Relaxed structures: P4/nmm AgLaOS(102) on Fm-3m MgO(100)

1 cell of AgLaOS(102) on 6 of MgO(100), with [010] along [001]; the film is strained by +3.6% and +3.3% in the plane and −2.7% along its normal. The learned potential PET-MAD placed the film on the substrate, for up to three pairs of terminations. DFT then relaxed up to 6 Å on each side of the interface, with the rest of the substrate held and the rest of the film rigid, and the same atoms of each slab alone.

The interface (12 Ag, 12 La, 54 Mg, 66 O and 12 S atoms), relaxed in r2SCAN+rVV10:
156
Lattice="2.9591 2.9591 0 -8.8772 8.8772 0 0 0 50.4" pbc="T T F"
O 1.477 1.479 7.698
Mg -0.003 2.959 7.713
Mg 2.956 2.959 7.713
O -1.482 4.438 7.698
O 1.477 4.438 7.698
Mg -2.962 5.918 7.713
Mg -0.003 5.918 7.713
O -4.441 7.397 7.698
O -1.482 7.398 7.698
Mg -5.921 8.877 7.713
Mg -2.962 8.877 7.713
O -4.441 10.357 7.698
Mg 1.477 1.479 9.802
O -0.003 2.958 9.82
O 2.956 2.958 9.82
Mg -1.482 4.439 9.802
Mg 1.477 4.439 9.802
O -2.962 5.918 9.82
O -0.003 5.918 9.82
Mg -4.441 7.397 9.802
Mg -1.482 7.397 9.802
O -5.921 8.877 9.82
O -2.962 8.877 9.82
Mg -4.441 10.357 9.802
O 1.478 1.479 11.914
Mg -0.002 2.959 11.896
Mg 2.957 2.959 11.896
O -1.481 4.438 11.914
O 1.478 4.438 11.914
Mg -2.961 5.918 11.896
Mg -0.002 5.918 11.896
O -4.44 7.397 11.914
O -1.481 7.397 11.914
Mg -5.92 8.877 11.896
Mg -2.961 8.877 11.896
O -4.44 10.356 11.914
O 0 0 13.996
Mg -1.48 1.48 13.996
Mg 1.48 1.48 13.996
O -2.959 2.959 13.996
O 0 2.959 13.996
Mg -4.439 4.439 13.996
Mg -1.479 4.439 13.996
O -5.918 5.918 13.996
O -2.959 5.918 13.996
Mg -7.398 7.398 13.996
Mg -4.439 7.398 13.996
O -5.918 8.877 13.996
Mg 0 0 16.089
O -1.48 1.48 16.089
O 1.48 1.48 16.089
Mg -2.959 2.959 16.089
Mg 0 2.959 16.089
O -4.439 4.439 16.089
O -1.479 4.439 16.089
Mg -5.918 5.918 16.089
Mg -2.959 5.918 16.089
O -7.398 7.398 16.089
O -4.439 7.398 16.089
Mg -5.918 8.877 16.089
O 0 0 18.181
Mg -1.48 1.48 18.181
Mg 1.48 1.48 18.181
O -2.959 2.959 18.181
O 0 2.959 18.181
Mg -4.439 4.439 18.181
Mg -1.479 4.439 18.181
O -5.918 5.918 18.181
O -2.959 5.918 18.181
Mg -7.398 7.398 18.181
Mg -4.439 7.398 18.181
O -5.918 8.877 18.181
Mg -0.003 0.003 20.281
O -1.487 1.487 20.274
Mg -2.959 2.959 20.292
Mg -0.002 2.961 20.275
O -4.44 4.44 20.289
O -1.486 4.446 20.289
Mg -5.919 5.919 20.277
Mg -2.954 5.913 20.278
O -7.392 7.392 20.278
O -4.432 7.391 20.282
Mg -5.92 8.879 20.277
O -7.396 10.355 20.271
O -0.009 2.968 22.342
Mg -1.484 1.484 22.372
O -2.984 2.984 22.417
Mg -4.427 4.427 22.377
Mg -1.472 4.431 22.421
O -5.909 5.91 22.374
O -2.951 5.91 22.414
Mg -7.419 7.42 22.377
Mg -4.447 7.406 22.37
O -8.872 8.872 22.359
O -5.909 8.869 22.377
Mg -7.389 10.348 22.379
O -1.484 1.484 24.399
Mg 0.046 2.913 24.365
Mg -2.966 5.925 24.437
Mg -5.95 5.95 24.417
O -4.433 7.392 24.448
O -7.387 10.346 24.439
O -7.396 7.396 24.535
Mg -5.929 8.888 24.495
Mg -0.034 0.034 24.59
O -1.464 4.423 24.62
Mg -2.914 2.915 24.719
O -4.496 4.496 24.704
O -2.973 2.973 26.787
Ag -7.337 7.342 27.016
S -0.537 0.54 27.19
La -4.591 4.593 27.42
La -0.91 3.87 27.541
S -4.988 7.951 27.79
Ag -7.03 9.992 28.001
O -2.515 5.475 28.12
O -4.954 4.956 29.695
Ag -0.416 0.416 29.757
S 0.468 5.444 30.004
La -6.587 6.588 30.311
La -2.862 5.824 30.536
S -6.98 9.938 30.829
Ag -0.032 2.983 31.049
O -4.465 7.426 31.141
Ag 0.453 5.446 32.63
O -6.94 6.94 32.608
S -4.43 4.44 32.942
La -8.553 8.555 33.242
La -4.84 7.801 33.438
S -0.087 3.034 33.731
Ag -2.022 4.965 34.03
O -6.458 9.418 34.072
O -0.048 0.048 35.54
Ag -1.532 7.432 35.561
S -6.415 6.425 35.874
La -1.661 1.663 36.174
La -6.825 9.786 36.369
S -2.072 5.019 36.663
O 0.434 2.526 37.003
Ag -4.007 6.95 36.961
O 0.917 4.999 38.47
Ag -3.543 9.453 38.484
S -8.426 8.429 38.799
La -0.699 6.615 39.027
La 0.071 2.885 39.295
S -4.042 7.005 39.585
O -1.57 4.526 39.874
Ag -5.981 8.936 39.884
O -1.048 6.961 41.378
Ag -8.212 8.212 41.495
S 1.395 4.522 41.926
La -2.639 8.553 42.04
La -1.918 4.87 42.1
Ag 0.971 1.991 42.43
S -5.992 8.953 42.538
O -3.496 6.451 42.753

The strained slab of P4/nmm AgLaOS(102) alone (12 Ag, 12 La, 12 O and 12 S atoms), relaxed in r2SCAN+rVV10:
48
Lattice="2.9591 2.9591 0 -8.8772 8.8772 0 0 0 30.24" pbc="T T F"
O -3.043 3.046 7.137
S 2.392 3.525 7.383
Ag -4.542 10.459 7.518
La -4.616 4.619 7.809
La -0.925 3.888 7.85
S -4.972 7.93 7.994
Ag -7.21 10.167 8.363
O -2.522 5.484 8.519
Ag 2.437 3.478 10.018
O -4.954 4.957 10.036
S 0.466 5.45 10.336
La -6.602 6.605 10.625
La -2.861 5.824 10.88
S -6.985 9.944 11.115
Ag -0.031 2.983 11.397
O -4.483 7.445 11.456
Ag 0.436 5.463 12.947
O -6.956 6.957 12.925
S -4.446 4.457 13.259
La -8.57 8.572 13.559
La -4.856 7.817 13.755
S -0.103 3.051 14.048
Ag -2.038 4.982 14.347
O -6.474 9.435 14.389
O -0.064 0.065 15.857
Ag -1.549 7.448 15.878
S -6.431 6.442 16.191
La -1.678 1.68 16.491
La -6.842 9.803 16.686
S -2.089 5.036 16.98
O 0.418 2.543 17.32
Ag -4.023 6.967 17.278
O 0.901 5.016 18.787
Ag -3.559 9.47 18.801
S -8.442 8.446 19.116
La -0.715 6.631 19.344
La 0.055 2.902 19.612
S -4.058 7.021 19.902
O -1.586 4.542 20.191
Ag -5.997 8.953 20.201
O -1.065 6.978 21.695
Ag -8.228 8.229 21.812
S 1.378 4.539 22.243
La -1.934 4.887 22.417
La -2.655 8.57 22.357
Ag 0.954 2.007 22.747
S -6.008 8.97 22.855
O -3.512 6.468 23.07
